Relaxed structures: P63/mmc Co(0001) on Fm-3m MgS(100)

15 cells of Co(0001) on 6 of MgS(100), with [11-20] along [011]; the film is strained by +2.9% and −1.0% in the plane and −1.1% along its normal. The learned potential PET-MAD placed the film on the substrate, for up to three pairs of terminations. DFT then relaxed up to 6 Å on each side of the interface, with the rest of the substrate held and the rest of the film rigid, and the same atoms of each slab alone.

The interface (Co90Mg42S42), relaxed in r2SCAN+rVV10:
174
Lattice="-7.3259 0 0 -3.6629 -10.9889 0 0 0 40.96" pbc="T T F"
S -9.159 -9.161 6.614
S -5.496 -9.161 6.614
S -5.496 -5.498 6.614
S -1.833 -5.498 6.614
S -5.496 -1.835 6.614
S -1.833 -1.835 6.614
Mg -7.329 -7.327 6.797
Mg -3.666 -7.327 6.797
Mg -7.329 -3.664 6.797
Mg -3.666 -3.664 6.797
Mg -3.666 -0.001 6.797
Mg -0.003 -0.001 6.797
Mg -9.158 -9.158 9.225
Mg -5.495 -9.158 9.225
Mg -5.495 -5.495 9.225
Mg -1.832 -5.495 9.225
Mg -5.495 -1.832 9.225
Mg -1.832 -1.832 9.225
S -7.327 -7.329 9.305
S -3.664 -7.329 9.305
S -7.327 -3.666 9.305
S -3.664 -3.666 9.305
S -3.664 -0.003 9.305
S -0.001 -0.003 9.305
S -9.157 -9.157 11.869
S -5.494 -9.157 11.869
Mg -7.326 -7.326 11.869
Mg -3.663 -7.326 11.869
S -5.494 -5.494 11.869
S -1.832 -5.494 11.869
Mg -7.326 -3.663 11.869
Mg -3.663 -3.663 11.869
S -5.494 -1.831 11.869
S -1.831 -1.831 11.869
Mg -3.663 0 11.869
Mg 0 0 11.869
Mg -9.157 -9.157 14.459
Mg -5.494 -9.157 14.459
S -7.326 -7.326 14.459
S -3.663 -7.326 14.459
Mg -5.494 -5.494 14.459
Mg -1.832 -5.494 14.459
S -7.326 -3.663 14.459
S -3.663 -3.663 14.459
Mg -5.494 -1.831 14.459
Mg -1.831 -1.831 14.459
S -3.663 0 14.459
S 0 0 14.459
S -9.157 -9.157 17.049
S -5.494 -9.157 17.049
Mg -7.326 -7.326 17.049
Mg -3.663 -7.326 17.049
S -5.494 -5.494 17.049
S -1.832 -5.494 17.049
Mg -7.326 -3.663 17.049
Mg -3.663 -3.663 17.049
S -5.494 -1.831 17.049
S -1.831 -1.831 17.049
Mg -3.663 0 17.049
Mg 0 0 17.049
Mg -9.148 -9.157 19.591
Mg -5.497 -9.158 19.594
S -7.32 -7.322 19.578
S -3.662 -7.322 19.572
Mg -9.148 -5.495 19.602
Mg -5.497 -5.495 19.605
S -7.32 -3.65 19.628
S -3.661 -3.642 19.623
Mg -5.492 -1.827 19.646
Mg -1.827 -1.829 19.646
S -7.323 -0.021 19.618
S -3.658 -0.014 19.607
Mg -7.315 -10.884 22.143
S -9.167 -9.129 22.112
S -5.464 -9.134 22.131
Mg -7.319 -7.336 22.134
Mg -3.653 -7.344 22.092
S -1.848 -5.537 22.145
Mg -10.98 -10.972 22.161
S -5.457 -5.535 22.168
Mg -7.318 -3.762 22.175
Mg -3.653 -3.671 22.154
S -5.473 -1.804 22.32
S -1.82 -1.83 22.317
Co -8.585 -9.482 24.436
Co -6.137 -9.485 24.439
Co -8.582 -5.131 24.462
Co -6.144 -5.129 24.463
Co -4.939 -2.896 24.506
Co -2.457 -2.896 24.517
Co -6.127 -0.746 24.528
Co -1.271 -0.75 24.519
Co -3.701 -9.501 24.58
Co -4.941 -7.301 24.585
Co -2.45 -7.3 24.599
Co -3.703 -5.109 24.579
Co -7.364 -2.905 24.677
Co -3.703 -0.708 24.672
Co -7.36 -7.298 24.762
Co -9.792 -10.287 26.431
Co -4.938 -10.289 26.43
Co -3.704 -3.664 26.448
Co -7.367 -10.245 26.458
Co -8.607 -8.116 26.506
Co -6.12 -8.114 26.503
Co -3.703 -8.064 26.48
Co -4.938 -5.878 26.458
Co -2.472 -5.873 26.461
Co -7.369 -5.818 26.503
Co -6.128 -3.7 26.463
Co -1.279 -3.7 26.465
Co -4.94 -1.506 26.483
Co -2.467 -1.5 26.483
Co -7.367 -1.436 26.486
Co -8.573 -9.51 28.522
Co -6.128 -9.51 28.519
Co -3.688 -9.501 28.485
Co -7.35 -7.3 28.502
Co -4.907 -7.296 28.517
Co -2.467 -7.297 28.517
Co -8.575 -5.106 28.525
Co -6.127 -5.106 28.523
Co -3.689 -5.101 28.494
Co -7.351 -2.905 28.494
Co -4.909 -2.91 28.518
Co -2.467 -2.909 28.516
Co -6.129 -0.706 28.514
Co -3.688 -0.708 28.498
Co -1.248 -0.705 28.516
Co -9.8 -10.259 30.466
Co -7.358 -10.259 30.466
Co -4.916 -10.259 30.466
Co -8.579 -8.061 30.466
Co -6.137 -8.061 30.466
Co -3.695 -8.061 30.466
Co -7.358 -5.863 30.466
Co -4.916 -5.863 30.466
Co -2.474 -5.863 30.466
Co -6.137 -3.665 30.466
Co -3.695 -3.665 30.466
Co -1.253 -3.665 30.466
Co -7.358 -1.468 30.466
Co -4.916 -1.468 30.466
Co -2.474 -1.468 30.466
Co -8.579 -9.526 32.447
Co -6.137 -9.526 32.447
Co -3.695 -9.526 32.447
Co -7.358 -7.328 32.447
Co -4.916 -7.328 32.447
Co -2.474 -7.328 32.447
Co -8.579 -5.131 32.447
Co -6.137 -5.131 32.447
Co -3.695 -5.131 32.447
Co -7.358 -2.933 32.447
Co -4.916 -2.933 32.447
Co -2.474 -2.933 32.447
Co -6.137 -0.735 32.447
Co -3.695 -0.735 32.447
Co -1.253 -0.735 32.447
Co -9.8 -10.259 34.427
Co -7.358 -10.259 34.427
Co -4.916 -10.259 34.427
Co -8.579 -8.061 34.427
Co -6.137 -8.061 34.427
Co -3.695 -8.061 34.427
Co -7.358 -5.863 34.427
Co -4.916 -5.863 34.427
Co -2.474 -5.863 34.427
Co -6.137 -3.665 34.427
Co -3.695 -3.665 34.427
Co -1.253 -3.665 34.427
Co -7.358 -1.468 34.427
Co -4.916 -1.468 34.427
Co -2.474 -1.468 34.427

The strained slab of P63/mmc Co(0001) alone (Co90), relaxed in r2SCAN+rVV10:
90
Lattice="-7.3259 0 0 -3.6629 -10.9889 0 0 0 23.04" pbc="T T F"
Co -8.577 -9.507 6.6
Co -6.135 -9.507 6.6
Co -3.693 -9.507 6.6
Co -7.356 -7.309 6.6
Co -4.914 -7.309 6.6
Co -2.472 -7.309 6.6
Co -8.577 -5.112 6.6
Co -6.135 -5.112 6.6
Co -3.693 -5.112 6.6
Co -7.356 -2.914 6.6
Co -4.914 -2.914 6.6
Co -2.472 -2.914 6.6
Co -6.135 -0.716 6.6
Co -3.693 -0.716 6.6
Co -1.251 -0.716 6.6
Co -9.804 -10.268 8.506
Co -7.362 -10.268 8.506
Co -4.92 -10.268 8.506
Co -8.583 -8.071 8.506
Co -6.141 -8.071 8.506
Co -3.699 -8.071 8.506
Co -7.362 -5.873 8.506
Co -4.92 -5.873 8.506
Co -2.478 -5.873 8.506
Co -6.141 -3.675 8.506
Co -3.699 -3.675 8.506
Co -1.258 -3.675 8.506
Co -7.362 -1.477 8.506
Co -4.92 -1.477 8.506
Co -2.478 -1.477 8.506
Co -8.571 -9.502 10.554
Co -6.129 -9.502 10.555
Co -3.687 -9.502 10.555
Co -7.35 -7.305 10.554
Co -4.908 -7.305 10.554
Co -2.466 -7.305 10.554
Co -8.571 -5.107 10.554
Co -6.129 -5.107 10.555
Co -3.687 -5.107 10.555
Co -7.35 -2.909 10.555
Co -4.908 -2.909 10.555
Co -2.466 -2.909 10.554
Co -6.129 -0.711 10.554
Co -3.687 -0.711 10.554
Co -1.245 -0.711 10.554
Co -9.797 -10.249 12.51
Co -7.355 -10.249 12.51
Co -4.913 -10.249 12.51
Co -8.576 -8.052 12.51
Co -6.134 -8.052 12.51
Co -3.692 -8.052 12.51
Co -7.355 -5.854 12.51
Co -4.913 -5.854 12.51
Co -2.471 -5.854 12.51
Co -6.134 -3.656 12.51
Co -3.692 -3.656 12.51
Co -1.25 -3.656 12.51
Co -7.355 -1.458 12.51
Co -4.913 -1.458 12.51
Co -2.471 -1.458 12.51
Co -8.576 -9.517 14.49
Co -6.134 -9.517 14.49
Co -3.692 -9.517 14.49
Co -7.355 -7.319 14.49
Co -4.913 -7.319 14.49
Co -2.471 -7.319 14.49
Co -8.576 -5.121 14.49
Co -6.134 -5.121 14.49
Co -3.692 -5.121 14.49
Co -7.355 -2.924 14.49
Co -4.913 -2.924 14.49
Co -2.471 -2.924 14.49
Co -6.134 -0.726 14.49
Co -3.692 -0.726 14.49
Co -1.25 -0.726 14.49
Co -9.797 -10.249 16.471
Co -7.355 -10.249 16.471
Co -4.913 -10.249 16.471
Co -8.576 -8.052 16.471
Co -6.134 -8.052 16.471
Co -3.692 -8.052 16.471
Co -7.355 -5.854 16.471
Co -4.913 -5.854 16.471
Co -2.471 -5.854 16.471
Co -6.134 -3.656 16.471
Co -3.692 -3.656 16.471
Co -1.25 -3.656 16.471
Co -7.355 -1.458 16.471
Co -4.913 -1.458 16.471
Co -2.471 -1.458 16.471
